Relaxed structures from a DFT study of Si substituting for Ti at the metastable form of the coincidence interface of C54 TiSi2(001) with N-terminated wurtzite AlN(000-1)

They can include metastable forms and reference structures, such as a clean host or a free molecule. Learned potentials proposed many of the starting structures, and made any amorphous part.

A periodic cell (Al36N36Si55Ti26), relaxed in r2SCAN with the first 30 atoms held:
153
Lattice="9.5153 0 0 4.7153 8.2648 0 0.8578 1.5843 25.1035" pbc="T T T"
N 3.264 2.288 20.747
N 4.846 5.055 20.742
N 11.171 5.067 20.727
N 8.016 5.071 20.821
N 9.573 7.799 20.839
N 6.41 7.801 20.876
N 6.425 2.31 20.958
N 9.617 2.317 20.951
N 12.746 7.788 20.97
Al 4.761 3.267 21.393
Al 11.278 3.281 21.377
Al 6.401 5.943 21.395
Al 12.765 5.861 21.38
Al 9.617 5.959 21.353
Al 7.999 8.756 21.404
Al 8.016 3.275 21.486
Al 11.121 8.715 21.503
Al 14.354 8.726 21.539
Si 3.304 4.128 23.579
Ti 5.778 2.685 23.942
Si 5.774 5.519 23.864
Si 10.285 5.495 23.869
Si 7.996 9.505 23.86
Ti 10.445 2.698 23.997
Si 8.1 3.957 23.974
Ti 8.064 6.863 24.004
Ti 12.829 6.898 23.989
Si 5.597 8.288 24.005
Si 10.604 8.311 23.977
Si 12.884 9.576 24.112
Si 3.597 1.814 0.902
Ti 10.799 3.202 0.858
Si 1.351 0.473 0.971
Si 6.061 0.459 1.017
Si 8.404 1.806 1.013
Ti 6.033 3.208 0.968
Si 3.69 4.601 0.97
Si 8.454 4.603 0.978
Si 5.968 5.945 0.993
Si 10.75 5.944 1.008
Ti 8.383 7.334 0.954
Ti 13.159 7.332 1.106
Si 3.656 0.494 3.09
Si 1.193 1.84 3.075
Si 5.95 1.825 3.126
Ti 3.611 3.197 3.102
Ti 8.351 3.226 3.123
Si 6.006 4.608 3.126
Si 10.774 4.569 3.087
Si 8.303 5.961 3.111
Ti 10.721 7.336 3.144
Ti 5.954 7.354 3.119
Si 8.396 0.492 3.163
Si 3.558 5.91 3.159
Ti 2.411 1.162 5.229
Si 9.572 2.542 5.232
Si 2.367 3.885 5.232
Si 7.131 3.92 5.245
Ti 9.535 5.294 5.223
Ti 7.17 1.168 5.261
Si 4.815 2.556 5.265
Ti 4.776 5.29 5.274
Si 7.177 6.706 5.254
Si 11.936 6.677 5.26
Si 4.729 8.033 5.255
Si 9.463 8.052 5.253
Si 9.499 3.928 7.349
Si 9.483 6.691 7.348
Ti 4.731 1.175 7.444
Ti 9.527 1.166 7.387
Si 2.422 2.567 7.37
Si 7.094 2.574 7.353
Si 4.677 3.885 7.402
Ti 7.07 5.329 7.396
Ti 11.907 5.28 7.372
Si 4.728 6.744 7.402
Si 11.85 8.037 7.401
Si 7.057 8.052 7.396
Si 8.222 1.911 9.374
Si 10.67 5.988 9.384
Ti 10.605 3.172 9.503
Ti 5.996 3.424 9.531
Si 8.385 4.657 9.454
Si 5.814 6.115 9.533
Si 10.63 8.556 9.5
Si 3.44 1.995 9.64
Si 3.656 4.643 9.634
Ti 8.238 7.326 9.574
Si 5.871 8.643 9.599
Ti 12.941 7.422 9.699
Ti 8.163 3.2 11.544
Si 7.025 5.535 11.516
Ti 9.573 5.731 11.544
Si 9.319 0.854 11.552
Si 8.652 8.752 11.625
Si 6.841 0.761 11.701
Si 5.177 2.588 11.699
Si 12.271 5.742 11.652
Si 11.036 3.649 11.832
N 6.47 5.913 13.318
N 4.946 3.104 13.44
N 12.838 5.9 13.426
N 8.103 8.705 13.39
N 14.423 8.695 13.352
N 11.306 8.649 13.508
N 8.095 3.16 13.632
N 11.275 3.176 13.557
N 9.642 5.98 13.631
Al 4.919 4.988 13.925
Al 6.487 7.748 13.878
Al 3.338 2.247 14.03
Al 8.076 5.002 14
Al 12.881 7.73 14.003
Al 6.564 2.229 14.095
Al 9.664 2.24 14.05
Al 11.212 5.053 14.07
Al 9.689 7.772 14.06
N 4.895 5.006 15.849
N 6.463 7.777 15.82
N 9.672 2.239 15.943
N 3.321 2.26 15.915
N 8.036 5.024 15.927
N 9.646 7.815 15.943
N 12.833 7.77 15.902
N 6.489 2.246 15.966
N 11.241 5.024 15.956
Al 6.467 5.951 16.445
Al 9.622 5.956 16.444
Al 4.91 3.18 16.476
Al 8.075 3.187 16.485
Al 11.237 3.18 16.479
Al 12.832 5.943 16.467
Al 8.033 8.689 16.471
Al 11.239 8.692 16.525
Al 14.403 8.685 16.502
N 6.447 5.974 18.343
N 9.61 5.969 18.343
N 4.893 3.196 18.363
N 8.055 3.194 18.409
N 11.211 3.193 18.365
N 12.806 5.975 18.355
N 8.009 8.698 18.36
N 11.215 8.71 18.431
N 14.366 8.709 18.416
Al 3.29 2.277 18.889
Al 4.871 5.043 18.888
Al 8.034 5.049 18.916
Al 11.201 5.048 18.86
Al 9.602 7.79 18.936
Al 6.467 2.288 18.996
Al 9.64 2.286 18.997
Al 6.434 7.79 18.973
Al 12.789 7.784 19.017

A periodic cell (Al36N36Si55Ti26), relaxed in r2SCAN with the first 30 atoms held:
153
Lattice="9.5153 0 0 4.7153 8.2648 0 0.8578 1.5843 25.1035" pbc="T T T"
N 3.264 2.288 20.747
N 4.846 5.055 20.742
N 11.171 5.067 20.727
N 8.016 5.071 20.821
N 9.573 7.799 20.839
N 6.41 7.801 20.876
N 6.425 2.31 20.958
N 9.617 2.317 20.951
N 12.746 7.788 20.97
Al 4.761 3.267 21.393
Al 11.278 3.281 21.377
Al 6.401 5.943 21.395
Al 12.765 5.861 21.38
Al 9.617 5.959 21.353
Al 7.999 8.756 21.404
Al 8.016 3.275 21.486
Al 11.121 8.715 21.503
Al 14.354 8.726 21.539
Si 3.304 4.128 23.579
Ti 5.778 2.685 23.942
Si 5.774 5.519 23.864
Si 10.285 5.495 23.869
Si 7.996 9.505 23.86
Ti 10.445 2.698 23.997
Si 8.1 3.957 23.974
Ti 8.064 6.863 24.004
Ti 12.829 6.898 23.989
Si 5.597 8.288 24.005
Si 10.604 8.311 23.977
Si 12.884 9.576 24.112
Si 3.625 1.789 0.917
Ti 10.824 3.182 0.86
Si 6.078 0.44 1.014
Si 1.379 0.451 0.967
Si 8.425 1.789 1.018
Ti 6.055 3.189 0.969
Si 3.718 4.58 0.964
Si 8.478 4.582 0.977
Si 5.993 5.924 1.002
Si 10.77 5.918 1.012
Ti 8.404 7.311 0.958
Ti 13.179 7.311 1.109
Si 3.762 0.462 3.09
Si 1.295 1.805 3.086
Si 6.057 1.793 3.127
Ti 3.711 3.169 3.106
Ti 8.459 3.193 3.132
Si 10.877 4.537 3.096
Si 6.112 4.574 3.127
Si 8.408 5.925 3.119
Ti 6.058 7.323 3.123
Ti 10.831 7.304 3.139
Si 8.502 0.467 3.165
Si 3.659 5.877 3.164
Ti 2.536 1.101 5.242
Si 4.927 2.5 5.241
Si 9.691 2.479 5.239
Si 2.5 3.843 5.247
Ti 9.65 5.239 5.241
Si 9.584 7.964 5.242
Ti 7.276 1.109 5.271
Si 7.255 3.861 5.257
Ti 4.892 5.24 5.279
Si 12.054 6.634 5.269
Si 7.296 6.652 5.261
Si 4.843 7.985 5.261
Si 9.697 3.837 7.337
Ti 4.97 1.081 7.358
Ti 9.755 1.095 7.41
Si 2.633 2.477 7.362
Si 7.306 2.512 7.384
Si 4.936 3.837 7.393
Ti 12.049 5.237 7.388
Ti 7.274 5.263 7.389
Si 9.686 6.632 7.405
Si 4.912 6.694 7.39
Si 7.258 7.947 7.435
Si 12.01 7.96 7.427
Si 3.832 1.806 9.437
Si 8.46 1.805 9.393
Si 8.59 4.501 9.376
Ti 10.899 3.044 9.465
Si 3.861 4.603 9.46
Si 6.016 6.069 9.529
Si 10.767 8.502 9.528
Ti 6.169 3.193 9.601
Si 10.819 6.026 9.591
Ti 8.432 7.223 9.714
Ti 13.16 7.344 9.696
Si 6.096 8.555 9.752
Si 6.927 1.02 11.545
Ti 4.042 3.22 11.48
Ti 8.371 3.223 11.512
Si 3.144 0.808 11.568
Si 9.338 0.804 11.606
Si 6.969 5.389 11.565
Si 9.452 5.665 11.726
Si 12.457 5.655 11.652
Si 10.99 3.643 11.88
N 6.42 5.917 13.319
N 11.149 8.794 13.32
N 7.922 8.72 13.425
N 14.327 8.72 13.413
N 4.754 3.236 13.467
N 9.559 6.032 13.536
N 12.701 6.015 13.473
N 8.017 3.218 13.619
N 11.116 3.281 13.654
Al 6.375 7.752 13.935
Al 9.56 7.873 13.94
Al 3.209 2.301 14.034
Al 6.384 2.365 13.973
Al 4.802 5.052 13.959
Al 12.711 7.847 13.97
Al 9.552 2.284 14.085
Al 7.991 5.028 14.055
Al 11.137 5.127 14.13
N 3.225 2.296 15.93
N 6.397 2.305 15.899
N 4.815 5.082 15.879
N 7.98 5.075 15.945
N 6.37 7.799 15.859
N 12.72 7.845 15.88
N 9.57 7.855 15.867
N 9.582 2.275 15.971
N 11.154 5.091 15.989
Al 4.825 3.226 16.443
Al 7.986 3.214 16.476
Al 11.155 3.219 16.484
Al 6.395 5.989 16.474
Al 9.553 6.024 16.474
Al 12.756 6.019 16.47
Al 7.96 8.723 16.452
Al 14.312 8.722 16.506
Al 11.142 8.761 16.49
N 4.847 3.223 18.347
N 8.003 3.217 18.405
N 11.166 3.22 18.372
N 6.411 5.993 18.362
N 9.567 6.005 18.358
N 12.763 6.011 18.359
N 7.971 8.717 18.352
N 11.162 8.744 18.411
N 14.319 8.729 18.422
Al 3.253 2.298 18.879
Al 4.83 5.063 18.884
Al 7.997 5.067 18.921
Al 11.166 5.073 18.859
Al 9.564 7.821 18.941
Al 6.42 2.314 18.989
Al 9.597 2.307 18.991
Al 6.397 7.811 18.971
Al 12.742 7.814 19.014

A periodic cell (Al36N36Si55Ti26), relaxed in r2SCAN with the first 30 atoms held:
153
Lattice="9.5153 0 0 4.7153 8.2648 0 0.8578 1.5843 25.1035" pbc="T T T"
N 3.264 2.288 20.747
N 4.846 5.055 20.742
N 11.171 5.067 20.727
N 8.016 5.071 20.821
N 9.573 7.799 20.839
N 6.41 7.801 20.876
N 6.425 2.31 20.958
N 9.617 2.317 20.951
N 12.746 7.788 20.97
Al 4.761 3.267 21.393
Al 11.278 3.281 21.377
Al 6.401 5.943 21.395
Al 12.765 5.861 21.38
Al 9.617 5.959 21.353
Al 7.999 8.756 21.404
Al 8.016 3.275 21.486
Al 11.121 8.715 21.503
Al 14.354 8.726 21.539
Si 3.304 4.128 23.579
Ti 5.778 2.685 23.942
Si 5.774 5.519 23.864
Si 10.285 5.495 23.869
Si 7.996 9.505 23.86
Ti 10.445 2.698 23.997
Si 8.1 3.957 23.974
Ti 8.064 6.863 24.004
Ti 12.829 6.898 23.989
Si 5.597 8.288 24.005
Si 10.604 8.311 23.977
Si 12.884 9.576 24.112
Si 3.588 1.778 0.901
Ti 10.789 3.17 0.858
Si 1.344 0.436 0.97
Si 6.052 0.419 1.013
Si 8.393 1.775 1.012
Ti 6.022 3.174 0.966
Si 3.682 4.568 0.964
Si 8.444 4.569 0.98
Si 5.956 5.912 0.991
Si 10.737 5.91 1.008
Ti 8.371 7.297 0.958
Ti 13.148 7.298 1.101
Si 3.661 0.452 3.099
Si 1.199 1.792 3.075
Si 5.954 1.771 3.114
Ti 3.612 3.15 3.091
Ti 8.356 3.182 3.126
Si 10.774 4.532 3.087
Si 6.008 4.566 3.116
Si 3.552 5.864 3.146
Si 8.309 5.913 3.118
Ti 5.96 7.309 3.123
Ti 10.719 7.295 3.146
Si 8.402 0.452 3.153
Ti 2.406 1.096 5.248
Si 4.827 2.462 5.246
Si 9.577 2.471 5.226
Si 2.372 3.803 5.217
Si 7.102 3.85 5.245
Ti 9.53 5.221 5.241
Si 11.936 6.623 5.249
Si 4.715 7.964 5.24
Ti 7.159 1.088 5.258
Ti 4.772 5.217 5.258
Si 7.173 6.637 5.261
Si 9.45 7.979 5.27
Si 7.198 2.458 7.316
Si 4.64 3.79 7.312
Ti 11.935 5.202 7.331
Ti 9.515 1.086 7.373
Si 2.412 2.489 7.406
Si 9.492 3.829 7.363
Ti 7.07 5.255 7.425
Si 9.5 6.613 7.376
Si 4.728 6.664 7.378
Si 7.031 7.967 7.4
Si 11.822 7.959 7.429
Ti 4.747 1.094 7.524
Si 6.211 3.469 9.313
Si 8.254 1.743 9.387
Si 10.766 5.771 9.382
Si 3.64 4.645 9.488
Si 8.465 4.648 9.451
Si 3.236 1.636 9.596
Ti 10.579 3.088 9.583
Si 5.805 6.167 9.602
Ti 8.166 7.21 9.599
Si 5.815 8.627 9.626
Ti 12.948 7.34 9.731
Si 10.528 8.189 9.674
Ti 4.567 3.113 11.29
Ti 8.02 3.168 11.487
Ti 9.624 5.672 11.522
Si 9.254 0.853 11.595
Si 7.005 5.597 11.615
Si 8.637 8.812 11.612
Si 6.724 0.907 11.662
Si 12.506 5.683 11.746
Si 11.399 3.604 11.869
N 6.492 5.98 13.381
N 8.108 8.725 13.387
N 14.409 8.746 13.367
N 4.9 3.231 13.471
N 12.845 5.988 13.522
N 11.246 8.724 13.454
N 8.086 3.206 13.576
N 11.249 3.218 13.626
N 9.664 5.986 13.583
Al 6.485 7.809 13.909
Al 3.364 2.305 14.017
Al 6.479 2.332 14.021
Al 4.922 5.038 13.989
Al 8.084 5.037 14.02
Al 9.675 7.792 14.045
Al 12.835 7.821 14.011
Al 9.643 2.296 14.057
Al 11.226 5.087 14.101
N 6.452 7.822 15.841
N 3.316 2.284 15.925
N 6.479 2.29 15.93
N 9.651 2.279 15.948
N 4.895 5.065 15.905
N 8.042 5.056 15.934
N 9.639 7.834 15.932
N 12.809 7.829 15.907
N 11.236 5.064 15.98
Al 4.902 3.217 16.462
Al 8.057 3.213 16.486
Al 11.234 3.205 16.473
Al 6.47 5.992 16.461
Al 9.623 5.986 16.466
Al 12.826 5.995 16.475
Al 8.03 8.723 16.472
Al 11.221 8.744 16.513
Al 14.388 8.727 16.508
N 4.89 3.216 18.361
N 8.046 3.213 18.412
N 11.207 3.21 18.366
N 6.453 5.996 18.357
N 9.608 5.989 18.356
N 12.801 6.003 18.365
N 8.01 8.715 18.364
N 11.205 8.736 18.427
N 14.361 8.729 18.422
Al 3.289 2.295 18.883
Al 4.869 5.062 18.881
Al 8.031 5.065 18.919
Al 11.201 5.064 18.857
Al 9.6 7.809 18.937
Al 6.458 2.308 18.994
Al 9.636 2.305 18.994
Al 6.433 7.809 18.973
Al 12.781 7.807 19.014

A periodic cell (Al36N36Si55Ti26), relaxed in r2SCAN with the first 30 atoms held:
153
Lattice="9.5153 0 0 4.7153 8.2648 0 0.8578 1.5843 25.1035" pbc="T T T"
N 3.264 2.288 20.747
N 4.846 5.055 20.742
N 11.171 5.067 20.727
N 8.016 5.071 20.821
N 9.573 7.799 20.839
N 6.41 7.801 20.876
N 6.425 2.31 20.958
N 9.617 2.317 20.951
N 12.746 7.788 20.97
Al 4.761 3.267 21.393
Al 11.278 3.281 21.377
Al 6.401 5.943 21.395
Al 12.765 5.861 21.38
Al 9.617 5.959 21.353
Al 7.999 8.756 21.404
Al 8.016 3.275 21.486
Al 11.121 8.715 21.503
Al 14.354 8.726 21.539
Si 3.304 4.128 23.579
Ti 5.778 2.685 23.942
Si 5.774 5.519 23.864
Si 10.285 5.495 23.869
Si 7.996 9.505 23.86
Ti 10.445 2.698 23.997
Si 8.1 3.957 23.974
Ti 8.064 6.863 24.004
Ti 12.829 6.898 23.989
Si 5.597 8.288 24.005
Si 10.604 8.311 23.977
Si 12.884 9.576 24.112
Si 3.599 1.769 0.91
Ti 10.8 3.16 0.858
Si 1.353 0.43 0.97
Si 6.056 0.417 1.014
Si 8.403 1.765 1.015
Ti 6.031 3.166 0.968
Si 3.691 4.557 0.965
Si 8.455 4.561 0.978
Si 5.969 5.903 0.996
Si 10.747 5.898 1.008
Ti 8.381 7.29 0.959
Ti 13.156 7.287 1.105
Si 3.703 0.44 3.099
Si 1.239 1.78 3.083
Si 5.996 1.767 3.121
Ti 3.654 3.143 3.103
Ti 8.399 3.169 3.128
Si 10.816 4.514 3.09
Si 6.05 4.552 3.123
Si 8.35 5.901 3.118
Ti 6.003 7.298 3.122
Ti 10.766 7.281 3.138
Si 8.445 0.439 3.156
Si 3.601 5.853 3.157
Si 9.621 2.45 5.235
Si 4.853 2.457 5.249
Si 2.416 3.803 5.229
Si 7.168 3.835 5.242
Ti 9.582 5.199 5.238
Si 4.766 7.943 5.247
Si 9.505 7.937 5.248
Ti 2.453 1.073 5.252
Ti 7.207 1.071 5.253
Ti 4.816 5.199 5.272
Si 7.22 6.611 5.265
Si 11.979 6.603 5.257
Si 7.205 2.476 7.332
Ti 4.846 1.039 7.396
Ti 9.64 1.055 7.378
Si 2.464 2.474 7.392
Si 4.798 3.791 7.383
Si 9.585 3.804 7.38
Ti 7.155 5.212 7.412
Ti 11.982 5.203 7.358
Si 9.581 6.573 7.391
Si 4.818 6.657 7.389
Si 7.148 7.916 7.418
Si 11.935 7.943 7.423
Si 8.319 1.779 9.318
Si 3.636 1.86 9.444
Si 8.484 4.521 9.433
Si 10.813 5.852 9.443
Si 3.757 4.598 9.487
Si 10.65 8.479 9.534
Ti 10.664 3.042 9.641
Ti 6.092 3.11 9.555
Si 5.874 5.987 9.561
Ti 8.295 7.159 9.645
Ti 13.056 7.376 9.747
Si 6.021 8.555 9.673
Si 9.339 0.88 11.512
Si 6.879 0.952 11.544
Ti 4.259 3.187 11.483
Ti 9.632 5.515 11.534
Si 8.077 3.238 11.631
Si 7.012 5.534 11.582
Si 8.274 8.858 11.567
Si 12.499 5.706 11.729
Si 11.389 3.637 11.937
N 6.458 5.951 13.342
N 11.214 8.806 13.341
N 14.366 8.803 13.332
N 8.012 8.732 13.404
N 4.849 3.242 13.508
N 8.039 3.222 13.516
N 12.804 6.036 13.539
N 9.629 6.011 13.577
N 11.18 3.257 13.693
Al 6.421 7.803 13.899
Al 3.286 2.31 14.038
Al 6.422 2.352 14.029
Al 4.868 5.064 13.993
Al 8.058 5.079 14.033
Al 9.63 7.831 13.968
Al 12.788 7.87 13.975
Al 9.607 2.319 14.081
Al 11.192 5.135 14.113
N 6.404 7.824 15.83
N 3.278 2.297 15.936
N 6.455 2.311 15.922
N 4.863 5.083 15.905
N 8.012 5.064 15.929
N 9.614 7.863 15.884
N 12.77 7.862 15.882
N 9.603 2.297 15.956
N 11.206 5.091 15.991
Al 4.867 3.232 16.459
Al 8.023 3.228 16.515
Al 11.2 3.229 16.471
Al 6.435 6.002 16.466
Al 9.598 6.016 16.454
Al 12.796 6.024 16.468
Al 8 8.73 16.456
Al 14.349 8.74 16.509
Al 11.187 8.761 16.506
N 9.588 6.005 18.347
N 4.872 3.224 18.357
N 8.026 3.223 18.421
N 11.187 3.22 18.363
N 6.437 6.003 18.356
N 12.786 6.019 18.359
N 7.992 8.718 18.352
N 11.185 8.746 18.419
N 14.343 8.738 18.419
Al 3.272 2.3 18.88
Al 4.852 5.07 18.882
Al 8.018 5.077 18.925
Al 11.185 5.076 18.854
Al 9.582 7.819 18.94
Al 6.438 2.315 19.001
Al 9.622 2.312 19
Al 6.417 7.816 18.974
Al 12.764 7.816 19.018

A slab (Al36N36Si55Ti26, net moment 0.9 μB), relaxed in r2SCAN with the first 30 atoms held:
153
Lattice="9.5153 0 0 4.7153 8.2648 0 0 0 36.88" pbc="T T F"
N 11.171 5.067 13.536
N 3.264 2.288 13.556
N 4.846 5.055 13.551
N 8.016 5.071 13.63
N 9.573 7.799 13.648
N 6.41 7.801 13.685
N 6.425 2.31 13.767
N 9.617 2.317 13.761
N 12.746 7.788 13.779
Al 3.284 0.491 14.213
Al 4.761 3.267 14.203
Al 11.278 3.281 14.186
Al 6.401 5.943 14.205
Al 12.765 5.861 14.19
Al 9.617 5.959 14.163
Al 6.406 0.45 14.312
Al 9.639 0.461 14.348
Al 8.016 3.275 14.295
Si 3.304 4.128 16.388
Si 3.281 1.24 16.669
Si 5.774 5.519 16.674
Si 10.285 5.495 16.679
Si 0.882 0.023 16.814
Si 5.889 0.046 16.786
Ti 5.778 2.685 16.751
Ti 10.445 2.698 16.806
Si 8.1 3.957 16.783
Ti 8.064 6.863 16.813
Ti 12.829 6.898 16.798
Si 8.169 1.311 16.921
Si 4.857 1.378 5.725
N 3.466 0.569 6.299
N 6.257 0.575 6.289
N 4.854 2.988 6.297
N 9.624 0.482 6.475
N 8.062 3.239 6.525
N 6.442 5.967 6.508
N 12.753 5.968 6.52
N 11.162 3.24 6.576
N 9.598 5.93 6.583
Al 9.61 2.321 6.845
Al 8.024 5.042 6.842
Al 4.84 5.109 6.779
Al 6.38 7.784 6.771
Al 12.788 7.784 6.776
Al 11.175 5.046 6.854
Al 3.111 2.39 7.022
Al 6.606 2.39 7.015
Al 9.59 7.626 7.021
N 6.441 7.846 8.743
N 12.712 7.852 8.748
N 4.841 4.992 8.753
N 3.285 2.284 8.876
N 6.434 2.284 8.868
N 9.594 2.283 8.862
N 8.003 5.034 8.872
N 11.184 5.052 8.888
N 9.589 7.835 8.873
Al 6.425 5.974 9.189
Al 12.768 5.983 9.18
Al 9.616 0.467 9.252
Al 4.863 3.215 9.348
Al 8.042 3.22 9.317
Al 11.161 3.222 9.266
Al 9.587 5.948 9.264
Al 3.271 0.454 9.352
Al 6.463 0.466 9.377
N 3.27 0.449 11.247
N 9.616 0.455 11.25
N 4.867 3.214 11.244
N 11.184 3.207 11.218
N 6.416 5.996 11.172
N 9.584 5.988 11.211
N 12.785 6.005 11.171
N 6.465 0.468 11.301
N 8.019 3.208 11.284
Al 11.187 5.067 11.604
Al 3.257 2.298 11.673
Al 9.617 2.295 11.739
Al 4.844 5.076 11.654
Al 8.001 5.071 11.669
Al 6.398 7.798 11.74
Al 9.576 7.796 11.725
Al 6.441 2.308 11.781
Al 12.769 7.793 11.769
Si 4.469 3.388 18.812
Ti 11.667 4.774 18.779
Ti 4.54 0.639 18.869
Si 2.229 2.039 18.874
Si 6.928 2.029 18.919
Si 9.271 3.38 18.926
Ti 6.905 4.778 18.888
Si 4.564 6.166 18.869
Si 9.326 6.168 18.887
Si 6.841 7.52 18.906
Si 11.614 7.512 18.917
Ti 9.311 0.639 19.022
Ti 6.936 0.634 21.044
Ti 2.159 0.652 21.035
Si 4.57 2.06 20.998
Si 2.117 3.394 21
Si 6.883 3.382 21.035
Ti 4.535 4.763 21.007
Ti 9.283 4.786 21.044
Si 11.707 6.132 21.005
Si 6.937 6.169 21.04
Si 9.232 7.525 21.027
Si 9.323 2.059 21.079
Si 4.479 7.476 21.073
Si 5.686 1.336 23.12
Si 5.755 4.103 23.146
Ti 10.466 6.82 23.138
Si 0.938 1.325 23.171
Ti 3.35 2.716 23.159
Ti 8.101 2.718 23.186
Si 10.534 4.088 23.16
Si 3.309 5.432 23.155
Si 8.057 5.442 23.174
Ti 5.71 6.839 23.177
Si 8.102 8.239 23.154
Si 12.865 8.24 23.174
Si 10.431 8.255 25.195
Si 3.299 1.33 25.299
Si 8.057 1.34 25.348
Ti 5.71 2.711 25.272
Ti 10.505 2.703 25.325
Si 5.742 5.41 25.277
Si 10.498 5.449 25.301
Ti 8.075 6.846 25.294
Ti 12.871 6.837 25.284
Si 5.686 8.251 25.292
Si 3.374 4.098 25.369
Si 8.146 4.093 25.353
Si 11.566 7.653 27.242
Ti 4.469 0.558 27.382
Si 6.767 1.973 27.434
Si 9.422 3.448 27.426
Si 4.632 3.569 27.445
Si 4.683 6.109 27.4
Si 9.381 6.162 27.417
Si 6.75 7.553 27.411
Ti 9.24 0.645 27.51
Si 2.143 1.834 27.521
Ti 7.007 4.82 27.551
Ti 11.69 4.924 27.571
Si 3.899 2.208 29.24
Si 8.117 2.605 29.191
Si 12.931 6.974 29.182
Si 8.007 6.813 29.297
Ti 10.431 7.479 29.426
Ti 9.371 4.763 29.604
Si 1.838 3.203 29.663
Si 11.713 5.461 30.383

A slab (Al36N36Si55Ti26, net moment 4.7 μB), relaxed in r2SCAN with the first 30 atoms held:
153
Lattice="9.5153 0 0 4.7153 8.2648 0 0 0 36.88" pbc="T T F"
N 11.171 5.067 13.536
N 3.264 2.288 13.556
N 4.846 5.055 13.551
N 8.016 5.071 13.63
N 9.573 7.799 13.648
N 6.41 7.801 13.685
N 6.425 2.31 13.767
N 9.617 2.317 13.761
N 12.746 7.788 13.779
Al 3.284 0.491 14.213
Al 4.761 3.267 14.203
Al 11.278 3.281 14.186
Al 6.401 5.943 14.205
Al 12.765 5.861 14.19
Al 9.617 5.959 14.163
Al 6.406 0.45 14.312
Al 9.639 0.461 14.348
Al 8.016 3.275 14.295
Si 3.304 4.128 16.388
Si 3.281 1.24 16.669
Si 5.774 5.519 16.674
Si 10.285 5.495 16.679
Si 0.882 0.023 16.814
Si 5.889 0.046 16.786
Ti 5.778 2.685 16.751
Ti 10.445 2.698 16.806
Si 8.1 3.957 16.783
Ti 8.064 6.863 16.813
Ti 12.829 6.898 16.798
Si 8.169 1.311 16.921
N 3.279 0.467 6.529
N 8.024 3.222 6.5
N 12.767 5.977 6.545
N 6.453 0.467 6.555
N 9.625 0.472 6.556
N 4.849 3.221 6.575
N 11.194 3.221 6.564
N 6.425 5.976 6.559
N 9.597 5.973 6.577
Al 3.225 2.26 6.865
Al 6.496 2.332 6.88
Al 9.591 2.357 6.859
Al 7.98 5.006 6.864
Al 11.238 5.039 6.868
Al 4.816 5.105 6.87
Al 6.461 7.809 6.862
Al 9.531 7.844 6.881
Al 12.756 7.755 6.882
N 3.281 2.315 8.841
N 6.425 2.283 8.828
N 9.604 2.274 8.834
N 4.851 5.032 8.841
N 8.019 5.063 8.835
N 11.156 5.059 8.845
N 6.374 7.817 8.83
N 9.612 7.805 8.83
N 12.752 7.849 8.829
Al 3.274 0.463 9.231
Al 12.764 5.986 9.218
Al 6.458 0.47 9.344
Al 9.615 0.472 9.348
Al 4.858 3.212 9.316
Al 8.025 3.212 9.264
Al 11.183 3.213 9.251
Al 6.425 5.982 9.272
Al 9.59 5.978 9.311
N 3.276 0.451 11.196
N 4.869 3.21 11.234
N 11.181 3.212 11.205
N 6.431 5.987 11.211
N 9.585 5.987 11.223
N 12.771 5.998 11.188
N 6.461 0.472 11.289
N 9.614 0.469 11.295
N 8.021 3.212 11.253
Al 11.183 5.06 11.629
Al 3.262 2.289 11.653
Al 4.843 5.064 11.65
Al 8.007 5.061 11.694
Al 6.417 7.807 11.734
Al 9.57 7.811 11.714
Al 6.439 2.308 11.765
Al 9.615 2.31 11.755
Al 12.756 7.797 11.775
Si 4.468 3.389 18.817
Ti 11.666 4.775 18.78
Ti 4.539 0.64 18.873
Si 2.23 2.041 18.875
Si 6.927 2.027 18.92
Si 9.271 3.377 18.924
Ti 6.906 4.777 18.887
Si 4.562 6.163 18.873
Si 9.329 6.172 18.887
Si 6.841 7.518 18.904
Si 11.614 7.513 18.921
Ti 9.311 0.636 19.021
Ti 2.165 0.649 21.032
Si 4.574 2.058 21.009
Si 2.119 3.395 20.996
Si 6.877 3.384 21.037
Ti 4.535 4.761 21.02
Ti 9.28 4.786 21.036
Si 11.7 6.135 21.008
Si 6.94 6.166 21.039
Si 9.229 7.524 21.037
Ti 6.928 0.638 21.052
Si 9.319 2.057 21.068
Si 4.48 7.478 21.071
Si 10.525 4.097 23.146
Si 0.946 1.327 23.152
Si 5.674 1.334 23.164
Ti 3.339 2.706 23.159
Ti 8.105 2.719 23.172
Si 5.756 4.08 23.173
Si 3.304 5.426 23.166
Si 8.061 5.442 23.172
Ti 5.707 6.829 23.164
Ti 10.468 6.833 23.154
Si 8.107 8.245 23.171
Si 12.865 8.244 23.172
Si 5.703 8.263 25.241
Si 8.057 1.33 25.294
Ti 10.505 2.708 25.294
Si 3.386 4.082 25.342
Si 8.131 4.071 25.325
Si 5.7 5.421 25.275
Si 10.486 5.444 25.285
Ti 8.069 6.837 25.311
Ti 12.851 6.849 25.28
Si 10.44 8.241 25.266
Si 3.305 1.349 25.357
Ti 5.732 2.699 25.372
Si 11.562 7.549 27.332
Ti 9.201 0.541 27.416
Si 9.387 3.451 27.377
Si 4.599 6.126 27.425
Si 9.367 6.129 27.429
Si 6.725 7.574 27.405
Ti 4.483 0.558 27.462
Si 2.007 1.788 27.496
Si 4.652 3.623 27.486
Ti 11.683 4.814 27.507
Ti 6.968 4.882 27.459
Si 6.811 1.903 27.649
Si 3.201 2.851 29.221
Si 8.766 2.161 29.261
Si 12.825 6.656 29.321
Si 7.986 6.906 29.27
Ti 9.042 4.674 29.547
Si 6.691 3.443 29.602
Ti 10.425 7.268 29.551
Si 5.188 1.633 29.83
Si 11.55 4.796 30.163
